Relaxed structures from a DFT study of these cases:
- a 2-atom W cluster on bare CoSi2(111), ending in a Si-Co-Si trilayer
- a single W adatom on bare CoSi2(111), ending in a Si-Co-Si trilayer
- a 3-atom W cluster on bare CoSi2(111), ending in a Si-Co-Si trilayer
- a 4-atom W cluster on bare CoSi2(111), ending in a Si-Co-Si trilayer
- a 5-atom W cluster on bare CoSi2(111), ending in a Si-Co-Si trilayer
- a 6-atom W cluster on bare CoSi2(111), ending in a Si-Co-Si trilayer

They can include metastable forms and reference structures, such as a clean host or a free molecule. Learned potentials proposed many of the starting structures, and made any amorphous part.

A slab (Co27Si54W5, net moment 1 μB), relaxed in r2SCAN+rVV10 with the first 27 atoms held:
86
Lattice="11.2586 0 0 -5.6293 9.7502 0 0 0 26.1" pbc="T T F"
Si 0 0 2
Si 3.753 0 2
Si 7.506 0 2
Si -1.876 3.25 2
Si 1.876 3.25 2
Si 5.629 3.25 2
Si -3.753 6.5 2
Si 0 6.5 2
Si 3.753 6.5 2
Co 0 2.167 2.766
Co 3.753 2.167 2.766
Co 7.506 2.167 2.766
Co -1.876 5.417 2.766
Co 1.876 5.417 2.766
Co 5.629 5.417 2.766
Co -3.753 8.667 2.766
Co 0 8.667 2.766
Co 3.753 8.667 2.766
Si 1.876 1.083 3.532
Si 5.629 1.083 3.532
Si 9.382 1.083 3.532
Si 0 4.333 3.532
Si 3.753 4.333 3.532
Si 7.506 4.333 3.532
Si -1.876 7.584 3.532
Si 1.876 7.584 3.532
Si 5.629 7.584 3.532
Si 0.011 2.189 5.025
Si 3.753 2.177 5.018
Si 7.495 2.189 5.025
Si -1.876 5.415 5.034
Si 1.868 5.397 5.028
Si 5.638 5.397 5.028
Si -3.729 8.683 5.028
Si -0.024 8.683 5.028
Si 3.753 8.672 5.026
Co 1.893 1.109 5.85
Co 5.612 1.109 5.849
Co 9.382 1.108 5.832
Co 1.852 7.574 5.814
Co 5.654 7.574 5.814
Co 0.011 4.329 5.906
Co 3.753 4.317 5.856
Co 7.496 4.329 5.906
Co -1.876 7.587 5.883
Si 0.03 0.014 6.576
Si 7.476 0.014 6.575
Si 3.753 6.477 6.564
Si 3.753 0.005 6.665
Si -1.876 3.294 6.676
Si 1.881 3.255 6.7
Si 5.626 3.255 6.699
Si -3.717 6.476 6.669
Si -0.036 6.476 6.669
Si 9.382 1.236 8.034
Si 1.76 7.546 8.006
Si 5.746 7.546 8.006
Si 1.877 1.092 8.145
Si 5.629 1.092 8.144
Si 3.753 4.335 8.138
Si -0.017 4.332 8.213
Si 7.523 4.332 8.212
Si -1.876 7.568 8.187
Si 3.753 8.688 8.84
Co 0.013 0.025 8.889
Co 7.493 0.025 8.888
Co 3.753 6.529 8.892
Co 3.753 0.002 8.963
Co 1.886 3.252 9.035
Co 5.62 3.252 9.035
Co 9.382 3.237 9.071
Co 0.032 6.518 9.052
Co 7.474 6.518 9.052
Si 3.753 2.138 9.55
Si -1.876 5.436 9.588
Si -3.676 8.719 9.726
Si -0.076 8.719 9.726
Si 0.035 2.175 9.787
Si 7.471 2.175 9.786
Si 1.811 5.344 9.784
Si 5.694 5.344 9.783
W 9.383 0.615 10.612
W 2.194 7.801 10.591
W 5.313 7.801 10.59
W 3.753 5.916 11.318
W 3.754 8.448 12.397

A slab (Co27Si54W5, net moment 1.1 μB), relaxed in r2SCAN+rVV10 with the first 27 atoms held:
86
Lattice="11.2586 0 0 -5.6293 9.7502 0 0 0 26.1" pbc="T T F"
Si 0 0 2
Si 3.753 0 2
Si 7.506 0 2
Si -1.876 3.25 2
Si 1.876 3.25 2
Si 5.629 3.25 2
Si -3.753 6.5 2
Si 0 6.5 2
Si 3.753 6.5 2
Co 0 2.167 2.766
Co 3.753 2.167 2.766
Co 7.506 2.167 2.766
Co -1.876 5.417 2.766
Co 1.876 5.417 2.766
Co 5.629 5.417 2.766
Co -3.753 8.667 2.766
Co 0 8.667 2.766
Co 3.753 8.667 2.766
Si 1.876 1.083 3.532
Si 5.629 1.083 3.532
Si 9.382 1.083 3.532
Si 0 4.333 3.532
Si 3.753 4.333 3.532
Si 7.506 4.333 3.532
Si -1.876 7.584 3.532
Si 1.876 7.584 3.532
Si 5.629 7.584 3.532
Si -0.063 2.209 5.029
Si 3.761 2.171 5.029
Si 7.527 2.189 5.029
Si -1.911 5.396 4.994
Si 5.66 5.422 5.029
Si 1.876 5.451 5.023
Si -3.747 8.59 5.029
Si 0.03 8.648 5.023
Si 3.767 8.674 5.036
Co 1.807 1.042 5.757
Co 5.654 1.077 5.829
Co 3.761 4.357 5.83
Co 9.378 1.105 5.896
Co 7.522 4.342 5.9
Co -0.038 4.401 5.861
Co -1.837 7.515 5.861
Co 1.9 7.596 5.916
Co 5.646 7.568 5.896
Si 1.849 3.239 6.427
Si -1.899 9.73 6.425
Si 5.649 3.26 6.649
Si 7.533 0.004 6.676
Si 9.371 3.257 6.732
Si 0.062 6.535 6.712
Si 3.771 6.52 6.677
Si 7.507 6.486 6.733
Si 5.558 9.708 6.666
Si 1.721 0.994 8.016
Si 5.703 1.028 8.055
Si -0.05 4.419 8.083
Si 3.745 4.424 8.055
Si -1.826 7.494 8.083
Si 9.358 1.135 8.193
Si 7.532 4.348 8.214
Si 5.662 7.536 8.194
Si 1.889 7.59 8.189
Co 1.795 3.149 8.633
Co -2.005 9.728 8.63
Si 3.759 2.169 8.91
Co 5.626 3.246 8.979
Co 5.576 9.719 9.028
Co 7.5 0.07 9.063
Co -1.825 3.313 9.116
Co -3.673 6.512 9.118
Co 3.81 6.459 9.064
Co 0.073 6.541 9.291
Si 3.721 8.647 9.564
Si 7.516 2.244 9.669
Si 5.702 5.384 9.67
Si -0.113 2 9.836
Si -3.957 8.649 9.84
Si -1.854 5.429 9.896
W 0.635 4.245 10.446
Si 2.079 6.299 10.431
W -1.637 8.177 10.445
Si 0.864 8.402 10.43
W 5.06 0.733 10.527
W 3.167 4.02 10.525
W 2.301 1.323 10.596

A slab (Co27Si54W5), relaxed in RPBE with the first 27 atoms held:
86
Lattice="11.2586 0 0 -5.6293 9.7502 0 0 0 26.1" pbc="T T F"
Si 0 0 2
Si 3.753 0 2
Si 7.506 0 2
Si -1.876 3.25 2
Si 1.876 3.25 2
Si 5.629 3.25 2
Si -3.753 6.5 2
Si 0 6.5 2
Si 3.753 6.5 2
Co 0 2.167 2.766
Co 3.753 2.167 2.766
Co 7.506 2.167 2.766
Co -1.876 5.417 2.766
Co 1.876 5.417 2.766
Co 5.629 5.417 2.766
Co -3.753 8.667 2.766
Co 0 8.667 2.766
Co 3.753 8.667 2.766
Si 1.876 1.083 3.532
Si 5.629 1.083 3.532
Si 9.382 1.083 3.532
Si 0 4.333 3.532
Si 3.753 4.333 3.532
Si 7.506 4.333 3.532
Si -1.876 7.584 3.532
Si 1.876 7.584 3.532
Si 5.629 7.584 3.532
Si 5.636 5.413 5.024
Si -0.004 2.169 5.078
Si 3.78 2.176 5.063
Si 7.479 2.171 5.058
Si -1.893 5.438 5.058
Si 1.892 5.438 5.056
Si -3.748 8.638 5.063
Si 3.742 8.642 5.056
Si 0.001 8.666 5.064
Co 1.906 1.067 5.897
Co 9.348 1.064 5.899
Co 7.483 4.346 5.904
Co 0 4.373 5.899
Co 3.784 4.358 5.9
Co 5.623 7.545 5.9
Co 5.623 1.08 5.991
Co -1.877 7.591 5.991
Co 1.879 7.582 5.985
Si 1.909 3.27 6.673
Si 9.362 3.262 6.676
Si 5.628 9.712 6.673
Si 5.631 3.248 6.787
Si -3.75 6.5 6.787
Si 0.002 6.548 6.794
Si 3.747 6.503 6.799
Si -1.848 9.734 6.809
Si 1.836 9.725 6.794
Si 1.952 1.04 8.147
Si 9.265 1.028 8.152
Si 3.789 4.334 8.21
Si 7.501 4.337 8.228
Si -0.011 4.463 8.153
Si 5.647 7.552 8.21
Si 5.632 1.064 8.347
Si -1.859 7.591 8.347
Si 1.854 7.597 8.328
Si -0.005 2.17 9.03
Co 1.908 3.304 9.019
Co 9.353 3.267 9.008
Co 5.599 9.696 9.019
Co 5.648 3.249 9.151
Co -3.743 6.485 9.151
Co 3.753 6.5 9.163
Co 7.546 0.016 9.278
Co 3.661 0.053 9.285
Co 0.006 6.458 9.278
Si 5.637 5.412 9.75
Si -0.024 8.681 9.814
Si 7.47 2.235 9.97
Si 3.834 2.251 9.987
Si -1.954 5.414 9.97
Si 1.946 5.498 10.029
Si -3.785 8.555 9.987
Si 3.718 8.566 10.029
W 9.791 1.229 10.795
W 1.509 1.296 10.83
W 0.078 3.907 10.795
W 2.375 3.567 11.621
W 5.605 9.161 11.621

A slab (Co27Si54W5, net moment 0.6 μB), relaxed in RPBE with the first 27 atoms held:
86
Lattice="11.2586 0 0 -5.6293 9.7502 0 0 0 26.1" pbc="T T F"
Si 0 0 2
Si 3.753 0 2
Si 7.506 0 2
Si -1.876 3.25 2
Si 1.876 3.25 2
Si 5.629 3.25 2
Si -3.753 6.5 2
Si 0 6.5 2
Si 3.753 6.5 2
Co 0 2.167 2.766
Co 3.753 2.167 2.766
Co 7.506 2.167 2.766
Co -1.876 5.417 2.766
Co 1.876 5.417 2.766
Co 5.629 5.417 2.766
Co -3.753 8.667 2.766
Co 0 8.667 2.766
Co 3.753 8.667 2.766
Si 1.876 1.083 3.532
Si 5.629 1.083 3.532
Si 9.382 1.083 3.532
Si 0 4.333 3.532
Si 3.753 4.333 3.532
Si 7.506 4.333 3.532
Si -1.876 7.584 3.532
Si 1.876 7.584 3.532
Si 5.629 7.584 3.532
Si 3.753 2.178 5.033
Si 0.012 2.192 5.055
Si 7.494 2.192 5.055
Si -1.876 5.413 5.063
Si 1.872 5.394 5.057
Si 5.633 5.394 5.057
Si -3.729 8.684 5.063
Si -0.024 8.684 5.063
Si 3.753 8.675 5.07
Co 1.897 1.116 5.909
Co 5.609 1.116 5.909
Co 9.382 1.119 5.909
Co 3.753 4.309 5.924
Co 1.853 7.571 5.892
Co 5.652 7.571 5.892
Co 0.009 4.333 5.984
Co 7.496 4.333 5.984
Co -1.876 7.582 5.965
Si 0.03 0.015 6.682
Si 7.476 0.015 6.681
Si 3.753 6.468 6.694
Si 3.753 0.005 6.769
Si -1.877 3.304 6.792
Si 1.881 3.26 6.819
Si 5.625 3.26 6.819
Si -3.719 6.477 6.787
Si -0.034 6.477 6.787
Si 1.773 7.537 8.132
Si 5.732 7.537 8.132
Si 1.886 1.105 8.241
Si 5.62 1.105 8.241
Si 9.382 1.242 8.161
Si -0.017 4.339 8.336
Si 3.753 4.333 8.255
Si 7.523 4.339 8.336
Si -1.876 7.558 8.317
Co 0.033 0.044 9.023
Co 7.473 0.044 9.022
Si 3.753 8.693 9.014
Co 3.753 0.005 9.108
Co 3.753 6.503 9.069
Co 1.873 3.254 9.204
Co 5.633 3.254 9.204
Co 0.049 6.516 9.246
Co 7.457 6.516 9.246
Co 9.382 3.239 9.256
Si 3.753 2.142 9.752
Si -1.877 5.442 9.796
Si -3.661 8.733 9.925
Si -0.092 8.733 9.925
Si 0.046 2.169 10.017
Si 7.46 2.169 10.017
Si 1.854 5.336 10.035
Si 5.652 5.336 10.035
W 9.382 0.618 10.81
W 2.168 7.817 10.786
W 5.337 7.817 10.786
W 3.753 6.021 11.674
W 3.753 8.473 12.651

A slab (Co27Si54W6, net moment 1.4 μB), relaxed in r2SCAN+rVV10 with the first 27 atoms held:
87
Lattice="11.2586 0 0 -5.6293 9.7502 0 0 0 26.1" pbc="T T F"
Si 0 0 2
Si 3.753 0 2
Si 7.506 0 2
Si -1.876 3.25 2
Si 1.876 3.25 2
Si 5.629 3.25 2
Si -3.753 6.5 2
Si 0 6.5 2
Si 3.753 6.5 2
Co 0 2.167 2.766
Co 3.753 2.167 2.766
Co 7.506 2.167 2.766
Co -1.876 5.417 2.766
Co 1.876 5.417 2.766
Co 5.629 5.417 2.766
Co -3.753 8.667 2.766
Co 0 8.667 2.766
Co 3.753 8.667 2.766
Si 1.876 1.083 3.532
Si 5.629 1.083 3.532
Si 9.382 1.083 3.532
Si 0 4.333 3.532
Si 3.753 4.333 3.532
Si 7.506 4.333 3.532
Si -1.876 7.584 3.532
Si 1.876 7.584 3.532
Si 5.629 7.584 3.532
Si -0.02 2.165 5.044
Si 3.75 2.167 5.03
Si 7.515 2.167 5.042
Si -1.881 5.438 5.011
Si 1.861 5.442 5.031
Si 5.637 5.443 5.03
Si 3.748 8.65 5.029
Si -3.764 8.652 5.027
Si 0.007 8.653 5.028
Co 1.862 1.068 5.848
Co 5.633 1.067 5.847
Co -0.032 4.365 5.84
Co 3.748 4.352 5.805
Co 7.527 4.367 5.838
Co 9.376 1.055 5.882
Co -1.879 7.577 5.856
Co 1.867 7.589 5.896
Co 5.633 7.592 5.895
Si 1.838 3.27 6.547
Si 5.653 3.267 6.548
Si 9.375 3.238 6.575
Si -1.884 9.741 6.623
Si 0.01 6.507 6.683
Si 3.748 6.549 6.66
Si 7.486 6.508 6.685
Si 1.895 9.727 6.669
Si 5.596 9.73 6.67
Si 3.752 4.473 7.993
Si -1.877 7.621 8.028
Si 1.78 0.998 8.056
Si 5.717 0.998 8.056
Si -0.006 4.375 8.125
Si 7.507 4.376 8.125
Si 9.38 1.006 8.185
Si 1.872 7.575 8.198
Si 5.626 7.575 8.197
Si 3.75 2.16 8.849
Co 9.378 3.184 8.845
Co 1.856 3.297 8.837
Co 5.645 3.299 8.837
Co 3.75 6.487 9.039
Co -3.761 6.52 9.088
Co 0 6.517 9.088
Co -5.597 9.727 9.094
Co -1.883 9.727 9.064
Co 1.836 9.729 9.093
Si -0.074 2.213 9.644
Si 7.568 2.215 9.643
Si 3.747 8.651 9.606
Si 1.845 5.433 9.728
Si 5.651 5.43 9.727
Si -1.884 5.061 9.81
Si 0.168 8.713 10.144
Si -3.934 8.713 10.152
W -1.883 7.353 10.432
W 3.746 3.93 10.56
W 2.158 1.477 10.654
W 5.339 1.476 10.656
W -1.88 9.491 11.695
W 3.747 2.271 12.443

A slab (Co27Si54W6), relaxed in r2SCAN+rVV10 with the first 27 atoms held:
87
Lattice="11.2586 0 0 -5.6293 9.7502 0 0 0 26.1" pbc="T T F"
Si 0 0 2
Si 3.753 0 2
Si 7.506 0 2
Si -1.876 3.25 2
Si 1.876 3.25 2
Si 5.629 3.25 2
Si -3.753 6.5 2
Si 0 6.5 2
Si 3.753 6.5 2
Co 0 2.167 2.766
Co 3.753 2.167 2.766
Co 7.506 2.167 2.766
Co -1.876 5.417 2.766
Co 1.876 5.417 2.766
Co 5.629 5.417 2.766
Co -3.753 8.667 2.766
Co 0 8.667 2.766
Co 3.753 8.667 2.766
Si 1.876 1.083 3.532
Si 5.629 1.083 3.532
Si 9.382 1.083 3.532
Si 0 4.333 3.532
Si 3.753 4.333 3.532
Si 7.506 4.333 3.532
Si -1.876 7.584 3.532
Si 1.876 7.584 3.532
Si 5.629 7.584 3.532
Si 0.009 2.174 5.027
Si 3.757 2.153 5.026
Si 7.493 2.17 5.026
Si -1.874 5.406 5.027
Si 1.866 5.42 5.027
Si 5.637 5.41 5.023
Si -3.75 8.676 5.023
Si 0.01 8.677 5.026
Si 3.744 8.664 5.024
Co 9.375 1.086 5.83
Co 3.755 4.324 5.83
Co -1.869 7.589 5.83
Co 5.63 7.583 5.827
Co 1.882 1.085 5.875
Co 5.63 1.083 5.886
Co 0.001 4.333 5.892
Co 7.505 4.327 5.875
Co 1.872 7.587 5.875
Si -0.002 0.005 6.614
Si -3.746 6.5 6.614
Si 3.75 6.495 6.614
Si 3.749 0.015 6.658
Si 1.853 3.245 6.665
Si 5.645 3.247 6.658
Si -1.868 3.273 6.665
Si 0.017 6.482 6.665
Si 1.867 9.739 6.658
Si 9.365 1.143 8
Si 3.711 4.287 8
Si -1.815 7.569 8
Si 1.849 1.118 8.142
Si 7.55 4.34 8.143
Si 1.861 7.541 8.142
Si 5.63 7.583 8.061
Si 5.63 1.083 8.164
Si 0.001 4.333 8.195
Co 11.187 0.013 8.95
Co 5.616 3.284 9.025
Co 3.778 6.431 8.95
Co -3.704 6.556 8.95
Co -1.899 9.721 9.024
Co 1.914 9.745 9.024
Co 9.385 3.24 9.069
Co 1.884 3.256 9.069
Co -0.008 6.503 9.069
Si 3.749 2.012 9.735
Si 7.374 2.247 9.736
Si 5.838 5.488 9.717
Si 3.711 8.451 9.717
Si 0.137 8.741 9.735
Si -3.918 8.811 9.716
Si 0.145 2.251 9.879
Si -1.875 5.25 9.879
Si 1.731 5.498 9.879
W 9.385 1.031 10.427
W 3.797 4.362 10.427
W -1.922 7.607 10.427
W 4.433 6.762 11.421
W 6.941 6.957 11.421
W 5.517 9.031 11.421

A slab (Co27Si54W6), relaxed in r2SCAN+rVV10 with the first 27 atoms held:
87
Lattice="11.2586 0 0 -5.6293 9.7502 0 0 0 26.1" pbc="T T F"
Si 0 0 2
Si 3.753 0 2
Si 7.506 0 2
Si -1.876 3.25 2
Si 1.876 3.25 2
Si 5.629 3.25 2
Si -3.753 6.5 2
Si 0 6.5 2
Si 3.753 6.5 2
Co 0 2.167 2.766
Co 3.753 2.167 2.766
Co 7.506 2.167 2.766
Co -1.876 5.417 2.766
Co 1.876 5.417 2.766
Co 5.629 5.417 2.766
Co -3.753 8.667 2.766
Co 0 8.667 2.766
Co 3.753 8.667 2.766
Si 1.876 1.083 3.532
Si 5.629 1.083 3.532
Si 9.382 1.083 3.532
Si 0 4.333 3.532
Si 3.753 4.333 3.532
Si 7.506 4.333 3.532
Si -1.876 7.584 3.532
Si 1.876 7.584 3.532
Si 5.629 7.584 3.532
Si 0.012 2.186 5.024
Si 3.755 2.171 5.014
Si 7.496 2.184 5.025
Si -1.874 5.414 5.039
Si 1.867 5.394 5.026
Si 5.633 5.388 5.028
Si -3.729 8.676 5.028
Si -0.018 8.674 5.025
Si 3.75 8.667 5.032
Co 1.893 1.102 5.842
Co 5.615 1.1 5.847
Co 9.381 1.113 5.822
Co 1.85 7.567 5.821
Co 5.655 7.565 5.814
Co 0.011 4.323 5.92
Co 3.748 4.313 5.857
Co 7.498 4.331 5.904
Co -1.877 7.592 5.897
Si 0.023 0.016 6.561
Si 7.486 0.012 6.567
Si 3.752 6.473 6.578
Si 3.756 0.009 6.657
Si 1.882 3.248 6.701
Si -1.878 3.287 6.678
Si 5.625 3.252 6.684
Si -3.714 6.479 6.662
Si -0.034 6.476 6.671
Si 9.38 1.206 8.034
Si 1.77 7.522 8.02
Si 5.714 7.536 7.99
Si 1.886 1.087 8.113
Si 5.636 1.094 8.14
Si 3.753 4.335 8.135
Si -0.002 4.332 8.22
Si 7.517 4.336 8.211
Si -1.867 7.564 8.199
Co -0.005 0.021 8.877
Co 7.494 0.002 8.86
Co 3.732 6.506 8.918
Si 3.744 8.674 8.883
Co 3.758 0.01 8.972
Co 5.626 3.259 9.013
Co 1.897 3.229 9.052
Co 9.385 3.217 9.072
Co 0.028 6.507 9.067
Co 7.466 6.528 9.054
Si 3.781 2.152 9.537
Si -1.885 5.418 9.578
Si 7.464 2.155 9.714
Si -0.047 8.711 9.708
Si 0.024 2.233 9.781
Si 1.816 5.333 9.8
Si 5.663 5.312 9.813
Si -3.616 8.706 9.761
W 5.431 7.75 10.547
W 9.427 0.575 10.717
W 2.216 7.776 10.659
W 0.53 0.329 11.362
W 3.696 5.939 11.402
W 3.839 8.452 12.424

A slab (Co27Si54W6), relaxed in r2SCAN+rVV10 with the first 27 atoms held:
87
Lattice="11.2586 0 0 -5.6293 9.7502 0 0 0 26.1" pbc="T T F"
Si 0 0 2
Si 3.753 0 2
Si 7.506 0 2
Si -1.876 3.25 2
Si 1.876 3.25 2
Si 5.629 3.25 2
Si -3.753 6.5 2
Si 0 6.5 2
Si 3.753 6.5 2
Co 0 2.167 2.766
Co 3.753 2.167 2.766
Co 7.506 2.167 2.766
Co -1.876 5.417 2.766
Co 1.876 5.417 2.766
Co 5.629 5.417 2.766
Co -3.753 8.667 2.766
Co 0 8.667 2.766
Co 3.753 8.667 2.766
Si 1.876 1.083 3.532
Si 5.629 1.083 3.532
Si 9.382 1.083 3.532
Si 0 4.333 3.532
Si 3.753 4.333 3.532
Si 7.506 4.333 3.532
Si -1.876 7.584 3.532
Si 1.876 7.584 3.532
Si 5.629 7.584 3.532
Si 3.743 2.141 5.024
Si 7.51 2.138 5.028
Si 0.005 2.163 5.038
Si -1.85 5.427 5.028
Si 1.857 5.417 5.026
Si 5.628 5.418 5.032
Si -3.735 8.688 5.024
Si -0.003 8.669 5.014
Si 3.743 8.684 5.026
Co 3.727 4.312 5.822
Co 7.533 4.318 5.814
Co 1.858 7.594 5.841
Co 5.634 7.616 5.822
Co 1.89 1.075 5.924
Co 5.622 1.061 5.853
Co 9.378 1.079 5.904
Co 0.001 4.339 5.904
Co -1.861 7.601 5.853
Si 5.628 3.221 6.576
Si -3.728 6.516 6.576
Si 3.733 6.511 6.55
Si 0.004 0.039 6.681
Si -1.836 3.227 6.664
Si 1.845 3.227 6.681
Si -0.001 6.506 6.667
Si -1.87 9.747 6.708
Si 1.871 9.748 6.667
Si 3.648 4.265 8.029
Si 7.594 4.282 7.983
Si 5.636 7.708 8.029
Si 5.626 1.083 8.13
Si -1.878 7.587 8.13
Si 1.871 7.587 8.133
Si 1.882 1.08 8.23
Si 9.404 1.085 8.21
Si 0.01 4.314 8.21
Co 3.739 6.508 8.826
Co 5.614 3.251 8.909
Si 5.62 5.422 8.872
Co -3.761 6.513 8.908
Co 7.502 0 8.988
Co -0.002 6.503 8.987
Co 1.913 3.253 9.082
Co 9.341 3.274 9.064
Co -1.856 9.738 9.062
Co 5.644 9.717 9.082
Si 0.026 8.652 9.533
Si -0.005 2.169 9.584
Si 1.849 5.464 9.702
Si 3.699 8.666 9.702
Si 7.535 2.034 9.803
Si 3.731 2.106 9.818
Si -1.747 5.458 9.802
Si -3.712 8.716 9.818
W 7.307 4.449 10.523
W 4.141 4.57 10.683
W 5.619 7.128 10.684
W 5.61 2.74 11.441
W -3.32 6.772 11.44
W 5.719 5.364 12.444

A slab (Co27Si54W6, net moment 1.9 μB), relaxed in r2SCAN+rVV10 with the first 27 atoms held:
87
Lattice="11.2586 0 0 -5.6293 9.7502 0 0 0 26.1" pbc="T T F"
Si 0 0 2
Si 3.753 0 2
Si 7.506 0 2
Si -1.876 3.25 2
Si 1.876 3.25 2
Si 5.629 3.25 2
Si -3.753 6.5 2
Si 0 6.5 2
Si 3.753 6.5 2
Co 0 2.167 2.766
Co 3.753 2.167 2.766
Co 7.506 2.167 2.766
Co -1.876 5.417 2.766
Co 1.876 5.417 2.766
Co 5.629 5.417 2.766
Co -3.753 8.667 2.766
Co 0 8.667 2.766
Co 3.753 8.667 2.766
Si 1.876 1.083 3.532
Si 5.629 1.083 3.532
Si 9.382 1.083 3.532
Si 0 4.333 3.532
Si 3.753 4.333 3.532
Si 7.506 4.333 3.532
Si -1.876 7.584 3.532
Si 1.876 7.584 3.532
Si 5.629 7.584 3.532
Si -0.014 2.165 5.037
Si 3.753 2.168 5.025
Si 7.521 2.165 5.037
Si -1.876 5.435 5.005
Si 1.864 5.44 5.025
Si 5.643 5.44 5.025
Si 3.753 8.645 5.023
Si -3.763 8.651 5.023
Si 0.01 8.652 5.023
Co -0.027 4.362 5.842
Co 3.753 4.351 5.809
Co 7.535 4.362 5.842
Co 1.87 1.065 5.852
Co 5.637 1.066 5.852
Co 9.383 1.052 5.881
Co -1.876 7.575 5.859
Co 1.87 7.588 5.898
Co 5.637 7.588 5.898
Si 9.383 3.23 6.593
Si 1.844 3.266 6.563
Si 5.663 3.266 6.563
Si -1.876 9.738 6.634
Si 0.016 6.503 6.694
Si 3.753 6.546 6.669
Si 7.491 6.503 6.694
Si 1.904 9.727 6.679
Si 5.603 9.727 6.679
Si 3.754 4.469 7.999
Si -1.876 7.616 8.032
Si 1.783 1.002 8.063
Si 5.724 1.002 8.062
Si -0.003 4.372 8.129
Si 7.51 4.372 8.129
Si 9.383 1.008 8.185
Si 1.876 7.573 8.2
Si 5.631 7.573 8.2
Si 3.753 2.16 8.867
Co 9.383 3.183 8.861
Co 1.859 3.297 8.853
Co 5.648 3.297 8.852
Co 3.754 6.485 9.046
Co -3.753 6.516 9.097
Co 0.001 6.517 9.097
Co -5.593 9.727 9.096
Co -1.876 9.725 9.072
Co 1.841 9.727 9.096
Si 3.753 8.648 9.61
Si -0.066 2.212 9.655
Si 7.572 2.212 9.655
Si 1.848 5.432 9.738
Si 5.659 5.431 9.737
Si -1.876 5.057 9.827
Si -3.925 8.713 10.149
Si 0.173 8.713 10.149
W -1.876 7.351 10.441
W 3.753 3.936 10.571
W 2.167 1.474 10.672
W 5.339 1.474 10.671
W -1.876 9.489 11.708
W 3.753 2.271 12.454

A slab (Co27Si54W6), relaxed in RPBE with the first 27 atoms held:
87
Lattice="11.2586 0 0 -5.6293 9.7502 0 0 0 26.1" pbc="T T F"
Si 0 0 2
Si 3.753 0 2
Si 7.506 0 2
Si -1.876 3.25 2
Si 1.876 3.25 2
Si 5.629 3.25 2
Si -3.753 6.5 2
Si 0 6.5 2
Si 3.753 6.5 2
Co 0 2.167 2.766
Co 3.753 2.167 2.766
Co 7.506 2.167 2.766
Co -1.876 5.417 2.766
Co 1.876 5.417 2.766
Co 5.629 5.417 2.766
Co -3.753 8.667 2.766
Co 0 8.667 2.766
Co 3.753 8.667 2.766
Si 1.876 1.083 3.532
Si 5.629 1.083 3.532
Si 9.382 1.083 3.532
Si 0 4.333 3.532
Si 3.753 4.333 3.532
Si 7.506 4.333 3.532
Si -1.876 7.584 3.532
Si 1.876 7.584 3.532
Si 5.629 7.584 3.532
Si 0.008 2.174 5.058
Si 3.754 2.152 5.057
Si 7.492 2.173 5.057
Si -1.874 5.407 5.058
Si 1.866 5.42 5.058
Si 5.635 5.412 5.056
Si -3.751 8.675 5.056
Si 0.012 8.675 5.057
Si 3.745 8.664 5.056
Co 1.879 1.084 5.944
Co 9.375 1.09 5.902
Co 3.751 4.324 5.902
Co 7.505 4.331 5.944
Co -1.867 7.587 5.902
Co 1.875 7.586 5.944
Co 5.629 7.583 5.901
Co 5.629 1.083 5.952
Co 0 4.333 5.955
Si 11.253 0.003 6.732
Si -3.748 6.503 6.732
Si 3.753 6.494 6.732
Si 3.747 0.011 6.764
Si 1.85 3.243 6.772
Si 5.642 3.249 6.763
Si -1.869 3.276 6.772
Si 0.019 6.481 6.772
Si 1.87 9.74 6.764
Si 9.367 1.147 8.129
Si 3.705 4.288 8.129
Si -1.814 7.565 8.129
Si 5.629 7.583 8.189
Si 1.84 1.114 8.255
Si 5.629 1.083 8.271
Si 0 4.333 8.301
Si 7.551 4.35 8.255
Si 1.868 7.536 8.255
Co 11.18 0.016 9.107
Co 3.778 6.424 9.107
Co -3.7 6.56 9.107
Co -1.87 3.255 9.217
Co 1.869 3.253 9.217
Co 5.614 3.291 9.159
Co 0.001 6.492 9.217
Co -1.904 9.716 9.159
Co 1.919 9.743 9.159
Si 3.748 2.003 9.907
Si 7.366 2.253 9.908
Si 5.848 5.48 9.933
Si 3.699 8.446 9.933
Si 0.145 8.745 9.907
Si -3.917 8.824 9.933
Si 0.15 2.25 10.105
Si -1.879 5.245 10.105
Si 1.729 5.504 10.105
W 9.373 1.046 10.629
W 3.789 4.345 10.63
W -1.904 7.61 10.63
W 4.414 6.75 11.647
W 6.959 6.948 11.646
W 5.515 9.053 11.646
